Relaxed surfaces of TiO (C2/m)

Miller indices refer to the conventional cell with roughly a = 9.3 Å, b = 4.1 Å, c = 5.9 Å, beta = 107.5°. A slab's termination, or an adsorbate's site, needn't be the most stable one. Unless it was free, the lattice is the bulk crystal's, which may come from another functional.

A (010) slab with H2O added as an adsorbate (H2O41Ti40), relaxed in r2SCAN+U with the first 20 atoms held:
83
Lattice="9.4865 0 0 -3.6126 11.1994 0 0 0 20.9821" pbc="T T F"
O 3.865 2.8 5.839
O 2.056 8.398 5.846
O 7.419 0.89 6.041
O 0.23 4.756 6.024
O 5.612 6.488 6.044
O -1.579 10.355 6.024
Ti 0.017 0.02 6.111
Ti 3.127 0.906 6.092
O 6.545 3.866 6.069
Ti 4.569 4.715 6.068
Ti -1.784 5.619 6.112
Ti 1.322 6.505 6.094
O -0.658 7.377 6.148
O 4.732 9.468 6.064
Ti 2.76 10.312 6.069
O 1.146 1.782 6.153
Ti 5.815 2.002 6.154
Ti 1.921 3.7 6.154
Ti 4.008 7.602 6.162
Ti 0.108 9.297 6.158
Ti 6.752 3.805 8.146
Ti -0.111 4.629 8.143
O 6.768 8.398 8.15
Ti 4.939 9.4 8.144
Ti -1.922 10.229 8.143
Ti 4.737 0.002 8.177
O 2.797 0.84 8.168
Ti 7.78 0.963 8.156
Ti 0.913 1.784 8.16
O 5.8 1.842 8.184
O 8.574 2.799 8.153
O 1.861 3.731 8.192
O 4.876 4.747 8.154
Ti 2.927 5.579 8.172
O 0.996 6.433 8.172
Ti 5.976 6.565 8.158
Ti -0.893 7.377 8.167
O 3.992 7.432 8.192
O 0.049 9.335 8.189
O 3.064 10.351 8.156
O 1.043 1.831 10.243
O 6.614 3.748 10.246
O -0.736 7.454 10.243
O 4.8 9.325 10.242
O 7.533 0.839 10.276
Ti 3.028 0.962 10.279
Ti 5.66 1.788 10.286
O 3.833 2.792 10.293
Ti 2.002 3.789 10.284
Ti 4.633 4.622 10.278
O 0.129 4.741 10.275
Ti 7.681 5.589 10.26
O 5.739 6.43 10.271
Ti 1.235 6.555 10.291
Ti 3.851 7.375 10.278
O 2.028 8.388 10.274
Ti 0.211 9.421 10.272
Ti 2.828 10.219 10.29
O -1.688 10.352 10.267
Ti 5.854 11.174 10.263
Ti 7.882 0.883 12.347
Ti 1.08 1.982 12.272
Ti 6.593 3.607 12.271
Ti 2.914 5.61 12.319
O 4.082 7.352 12.298
Ti -0.8 7.497 12.276
Ti 4.872 9.284 12.279
O -0.035 9.421 12.281
Ti 1.137 11.174 12.336
O 2.661 0.859 12.398
O 5.869 1.75 12.367
O 1.799 3.837 12.358
Ti -0.201 4.697 12.352
O 4.996 4.72 12.4
O 0.893 6.449 12.409
Ti 6.041 6.5 12.355
Ti -1.975 10.276 12.352
O 3.168 10.331 12.424
O 8.578 2.789 12.549
O -2.706 8.388 12.639
O 1.274 11.111 14.647
H 2.089 10.601 14.746
H 5.124 0.818 14.873

A (010) slab with H2O added as an adsorbate (H2O41Ti40), relaxed in r2SCAN+U with the first 20 atoms held:
83
Lattice="9.4865 0 0 -3.6126 11.1994 0 0 0 20.9821" pbc="T T F"
O 3.865 2.8 5.839
O 2.056 8.398 5.846
O 7.419 0.89 6.041
O 0.23 4.756 6.024
O 5.612 6.488 6.044
O -1.579 10.355 6.024
Ti 0.017 0.02 6.111
Ti 3.127 0.906 6.092
O 6.545 3.866 6.069
Ti 4.569 4.715 6.068
Ti -1.784 5.619 6.112
Ti 1.322 6.505 6.094
O -0.658 7.377 6.148
O 4.732 9.468 6.064
Ti 2.76 10.312 6.069
O 1.146 1.782 6.153
Ti 5.815 2.002 6.154
Ti 1.921 3.7 6.154
Ti 4.008 7.602 6.162
Ti 0.108 9.297 6.158
Ti 6.752 3.805 8.146
Ti -0.11 4.629 8.143
O 6.768 8.398 8.15
Ti 4.939 9.4 8.144
Ti -1.922 10.229 8.142
Ti 4.737 0.001 8.177
O 2.797 0.84 8.168
Ti 7.78 0.963 8.156
Ti 0.913 1.784 8.16
O 5.8 1.842 8.184
O 8.574 2.798 8.153
O 1.861 3.731 8.191
O 4.876 4.747 8.154
Ti 2.927 5.58 8.173
O 0.996 6.433 8.172
Ti 5.976 6.565 8.158
Ti -0.893 7.377 8.168
O 3.992 7.433 8.192
O 0.048 9.335 8.189
O 3.064 10.351 8.157
O 1.042 1.832 10.242
O 6.614 3.748 10.246
O -0.736 7.455 10.243
O 4.801 9.326 10.243
O 7.532 0.837 10.278
Ti 3.027 0.964 10.278
Ti 5.658 1.789 10.285
O 3.832 2.793 10.292
Ti 2.002 3.79 10.284
Ti 4.633 4.623 10.278
O 0.129 4.741 10.275
Ti 7.681 5.588 10.26
O 5.74 6.43 10.272
Ti 1.235 6.555 10.291
Ti 3.851 7.375 10.28
O 2.028 8.389 10.275
Ti 0.21 9.422 10.272
Ti 2.827 10.219 10.292
O -1.689 10.352 10.267
Ti 5.855 11.175 10.262
Ti 7.884 0.881 12.347
Ti 1.08 1.984 12.272
Ti 6.59 3.607 12.273
Ti 2.916 5.609 12.32
O 4.083 7.352 12.298
Ti -0.795 7.496 12.278
Ti 4.884 9.283 12.279
O -0.034 9.421 12.275
Ti 1.129 11.185 12.338
O 2.66 0.857 12.398
O 5.872 1.749 12.358
O 1.801 3.837 12.357
Ti -0.201 4.694 12.352
O 4.996 4.72 12.401
O 0.895 6.448 12.408
Ti 6.042 6.5 12.356
Ti -1.971 10.274 12.351
O 3.17 10.323 12.437
O 8.58 2.787 12.549
O -2.7 8.388 12.64
H 2.258 10.413 14.411
O 1.427 10.877 14.604
H 5.298 0.501 15.031

A (010) slab with NH3 added as an adsorbate (H3NO40Ti40), relaxed in r2SCAN+U with the first 20 atoms held:
84
Lattice="9.4865 0 0 -3.6126 11.1994 0 0 0 20.9821" pbc="T T F"
O 3.865 2.8 5.839
O 2.056 8.398 5.846
O 7.419 0.89 6.041
O 0.23 4.756 6.024
O 5.612 6.488 6.044
O -1.579 10.355 6.024
Ti 0.017 0.02 6.111
Ti 3.127 0.906 6.092
O 6.545 3.866 6.069
Ti 4.569 4.715 6.068
Ti -1.784 5.619 6.112
Ti 1.322 6.505 6.094
O -0.658 7.377 6.148
O 4.732 9.468 6.064
Ti 2.76 10.312 6.069
O 1.146 1.782 6.153
Ti 5.815 2.002 6.154
Ti 1.921 3.7 6.154
Ti 4.008 7.602 6.162
Ti 0.108 9.297 6.158
Ti 6.752 3.806 8.144
Ti -0.111 4.63 8.142
Ti -1.923 10.228 8.144
Ti 4.735 -0.001 8.175
O 2.795 0.838 8.169
Ti 7.781 0.963 8.154
Ti 0.911 1.782 8.161
O 5.798 1.843 8.181
O 8.574 2.799 8.153
O 1.859 3.731 8.19
O 4.875 4.748 8.153
Ti 2.927 5.581 8.172
O 0.996 6.433 8.172
Ti 5.977 6.566 8.156
Ti -0.893 7.377 8.166
O 3.993 7.434 8.192
O 6.767 8.398 8.151
O 0.049 9.334 8.191
Ti 4.936 9.397 8.154
O 3.064 10.352 8.155
O 1.041 1.826 10.244
O 6.613 3.752 10.245
O -0.732 7.458 10.241
O 7.531 0.846 10.27
Ti 3.029 0.96 10.279
Ti 5.657 1.796 10.276
O 3.829 2.793 10.286
Ti 1.999 3.787 10.281
Ti 4.629 4.625 10.274
O 0.13 4.743 10.275
Ti 7.682 5.59 10.257
O 5.739 6.433 10.265
Ti 1.239 6.557 10.291
Ti 3.856 7.389 10.285
O 2.028 8.394 10.274
O 4.789 9.332 10.264
Ti 0.21 9.42 10.271
Ti 2.823 10.228 10.289
O -1.687 10.349 10.269
Ti 5.846 11.162 10.268
Ti 7.857 0.905 12.336
O 5.853 1.763 12.345
Ti 1.073 1.977 12.275
Ti 6.591 3.613 12.275
Ti 2.916 5.596 12.315
Ti 6.043 6.505 12.338
O 4.074 7.34 12.282
Ti -0.794 7.502 12.272
O -0.016 9.437 12.303
Ti -1.982 10.278 12.345
Ti 1.13 11.186 12.311
O 2.664 0.86 12.399
O 1.796 3.83 12.356
Ti -0.2 4.702 12.351
O 4.995 4.728 12.398
O 0.904 6.451 12.412
Ti 4.839 9.29 12.395
O 3.139 10.358 12.406
O 8.573 2.801 12.549
O -2.691 8.384 12.642
N 4.545 9.012 14.65
H 3.759 8.376 14.736
H 5.341 8.597 15.119
H 4.316 9.866 15.141

A (010) slab with NH3 added as an adsorbate (H3NO40Ti40), relaxed in r2SCAN+U with the first 20 atoms held:
84
Lattice="9.4865 0 0 -3.6126 11.1994 0 0 0 20.9821" pbc="T T F"
O 3.865 2.8 5.839
O 2.056 8.398 5.846
O 7.419 0.89 6.041
O 0.23 4.756 6.024
O 5.612 6.488 6.044
O -1.579 10.355 6.024
Ti 0.017 0.02 6.111
Ti 3.127 0.906 6.092
O 6.545 3.866 6.069
Ti 4.569 4.715 6.068
Ti -1.784 5.619 6.112
Ti 1.322 6.505 6.094
O -0.658 7.377 6.148
O 4.732 9.468 6.064
Ti 2.76 10.312 6.069
O 1.146 1.782 6.153
Ti 5.815 2.002 6.154
Ti 1.921 3.7 6.154
Ti 4.008 7.602 6.162
Ti 0.108 9.297 6.158
Ti 6.752 3.805 8.146
Ti -0.111 4.63 8.143
O 6.768 8.398 8.149
Ti 4.939 9.4 8.143
Ti -1.921 10.229 8.142
Ti 4.736 0 8.178
O 2.797 0.84 8.17
Ti 7.78 0.963 8.155
Ti 0.913 1.784 8.159
O 5.8 1.842 8.184
O 8.574 2.799 8.153
O 1.86 3.732 8.191
O 4.875 4.747 8.154
Ti 2.927 5.579 8.172
O 0.996 6.433 8.172
Ti 5.976 6.565 8.158
Ti -0.892 7.378 8.168
O 3.991 7.432 8.192
O 0.049 9.335 8.193
O 3.064 10.351 8.156
O 1.041 1.831 10.242
O 6.612 3.749 10.245
O -0.737 7.456 10.243
O 4.801 9.325 10.239
O 7.536 0.84 10.275
Ti 3.028 0.963 10.284
Ti 5.659 1.788 10.285
O 3.832 2.792 10.293
Ti 2.001 3.788 10.283
Ti 4.631 4.623 10.277
O 0.128 4.742 10.274
Ti 7.68 5.588 10.26
O 5.738 6.43 10.271
Ti 1.234 6.556 10.291
Ti 3.85 7.375 10.277
O 2.028 8.39 10.275
Ti 0.212 9.424 10.281
Ti 2.829 10.22 10.289
O -1.687 10.351 10.267
Ti 5.854 11.175 10.26
Ti 7.879 0.885 12.346
Ti 1.069 1.982 12.272
Ti 6.59 3.608 12.272
Ti 2.914 5.606 12.318
O 4.081 7.351 12.298
Ti -0.803 7.496 12.273
Ti 4.868 9.282 12.275
O -0.041 9.422 12.296
Ti -1.988 10.279 12.342
O 2.649 0.859 12.404
O 5.875 1.754 12.355
O 1.797 3.835 12.356
Ti -0.204 4.698 12.351
O 4.992 4.72 12.4
O 0.892 6.45 12.411
Ti 6.04 6.499 12.355
O 3.177 10.328 12.415
Ti 1.142 11.184 12.364
O 8.574 2.793 12.549
O 6.778 8.388 12.643
N 1.22 11.043 14.665
H 2.04 10.48 14.87
H 4.953 0.742 15.12
H 0.427 10.586 15.101

A (010) slab with NH3 added as an adsorbate (H3NO40Ti40), relaxed in r2SCAN+U with the first 20 atoms held:
84
Lattice="9.4865 0 0 -3.6126 11.1994 0 0 0 20.9821" pbc="T T F"
O 3.865 2.8 5.839
O 2.056 8.398 5.846
O 7.419 0.89 6.041
O 0.23 4.756 6.024
O 5.612 6.488 6.044
O -1.579 10.355 6.024
Ti 0.017 0.02 6.111
Ti 3.127 0.906 6.092
O 6.545 3.866 6.069
Ti 4.569 4.715 6.068
Ti -1.784 5.619 6.112
Ti 1.322 6.505 6.094
O -0.658 7.377 6.148
O 4.732 9.468 6.064
Ti 2.76 10.312 6.069
O 1.146 1.782 6.153
Ti 5.815 2.002 6.154
Ti 1.921 3.7 6.154
Ti 4.008 7.602 6.162
Ti 0.108 9.297 6.158
Ti 6.752 3.805 8.145
Ti -0.111 4.629 8.142
O 6.768 8.398 8.149
Ti 4.939 9.4 8.143
Ti -1.921 10.229 8.143
Ti 4.736 -0.001 8.177
O 2.797 0.84 8.17
Ti 7.781 0.963 8.155
Ti 0.914 1.783 8.159
O 5.8 1.842 8.183
O 8.574 2.798 8.153
O 1.861 3.731 8.191
O 4.875 4.747 8.153
Ti 2.927 5.579 8.172
O 0.996 6.432 8.173
Ti 5.976 6.565 8.158
Ti -0.893 7.378 8.168
O 3.991 7.432 8.192
O 0.049 9.334 8.192
O 3.064 10.351 8.155
O 1.042 1.829 10.242
O 6.613 3.749 10.245
O -0.737 7.454 10.243
O 4.801 9.323 10.238
O 7.536 0.84 10.274
Ti 3.029 0.962 10.284
Ti 5.661 1.788 10.284
O 3.833 2.791 10.292
Ti 2.001 3.787 10.283
Ti 4.631 4.622 10.277
O 0.128 4.74 10.274
Ti 7.679 5.587 10.259
O 5.738 6.429 10.271
Ti 1.234 6.555 10.292
Ti 3.85 7.374 10.277
O 2.028 8.388 10.277
Ti 0.213 9.422 10.28
Ti 2.829 10.22 10.29
O -1.687 10.351 10.266
Ti 5.854 11.175 10.261
Ti 7.877 0.883 12.346
Ti 1.073 1.978 12.273
Ti 6.591 3.608 12.272
Ti 2.913 5.605 12.318
O 4.08 7.351 12.298
Ti -0.805 7.493 12.272
Ti 4.867 9.283 12.273
O -0.041 9.42 12.293
Ti -1.985 10.273 12.34
O 2.655 0.858 12.406
O 5.874 1.754 12.356
O 1.796 3.832 12.357
Ti -0.204 4.695 12.35
O 4.993 4.719 12.399
O 0.892 6.448 12.411
Ti 6.038 6.498 12.355
O 3.176 10.329 12.41
Ti 1.144 11.184 12.36
O 8.574 2.791 12.548
O 6.776 8.386 12.645
N 1.151 11.037 14.66
H 1.592 10.159 14.91
H 5.299 0.584 15.089
H 0.228 11.053 15.078

A (010) slab with NH3 added as an adsorbate (H3NO40Ti40), relaxed in r2SCAN+U with the first 20 atoms held:
84
Lattice="9.4865 0 0 -3.6126 11.1994 0 0 0 20.9821" pbc="T T F"
O 3.865 2.8 5.839
O 2.056 8.398 5.846
O 7.419 0.89 6.041
O 0.23 4.756 6.024
O 5.612 6.488 6.044
O -1.579 10.355 6.024
Ti 0.017 0.02 6.111
Ti 3.127 0.906 6.092
O 6.545 3.866 6.069
Ti 4.569 4.715 6.068
Ti -1.784 5.619 6.112
Ti 1.322 6.505 6.094
O -0.658 7.377 6.148
O 4.732 9.468 6.064
Ti 2.76 10.312 6.069
O 1.146 1.782 6.153
Ti 5.815 2.002 6.154
Ti 1.921 3.7 6.154
Ti 4.008 7.602 6.162
Ti 0.108 9.297 6.158
Ti 6.752 3.805 8.144
Ti -0.111 4.63 8.142
O 6.767 8.398 8.149
Ti 4.941 9.401 8.144
Ti 4.735 -0.001 8.174
O 2.798 0.839 8.17
Ti 7.782 0.963 8.156
Ti 0.914 1.78 8.161
O 5.8 1.842 8.182
O 8.575 2.798 8.154
O 1.859 3.731 8.19
O 4.875 4.747 8.153
Ti 2.926 5.58 8.171
O 0.995 6.433 8.171
Ti 5.976 6.565 8.156
Ti -0.894 7.378 8.165
O 3.992 7.433 8.19
O 0.05 9.334 8.193
Ti -1.919 10.229 8.152
O 3.064 10.352 8.154
O 1.047 1.828 10.24
O 6.612 3.749 10.245
O -0.741 7.458 10.238
O 4.795 9.327 10.241
O 7.536 0.84 10.273
Ti 3.028 0.955 10.289
Ti 5.66 1.792 10.277
O 3.83 2.791 10.288
Ti 2.001 3.791 10.282
Ti 4.629 4.621 10.276
O 0.128 4.744 10.274
Ti 7.678 5.589 10.256
O 5.736 6.431 10.266
Ti 1.233 6.561 10.289
Ti 3.847 7.378 10.274
O 2.024 8.394 10.271
Ti 0.197 9.423 10.277
Ti 2.822 10.225 10.284
O -1.687 10.357 10.288
Ti 5.861 11.165 10.275
Ti 7.871 0.889 12.349
O 5.865 1.753 12.349
Ti 1.076 1.996 12.259
Ti 6.589 3.607 12.275
Ti -0.205 4.706 12.349
Ti 2.909 5.617 12.314
Ti 6.035 6.505 12.34
O 4.078 7.355 12.293
Ti -0.809 7.504 12.266
Ti 4.865 9.291 12.277
O -0.004 9.431 12.305
Ti 1.146 11.176 12.312
O 2.68 0.889 12.398
O 1.798 3.846 12.359
O 4.996 4.728 12.399
O 0.894 6.456 12.406
O 3.156 10.339 12.406
O 8.574 2.799 12.543
Ti -1.962 10.286 12.466
O 6.769 8.382 12.63
N -1.602 10.288 14.735
H -0.767 9.769 14.991
H 2.123 0.045 15.051
H -2.382 9.894 15.246
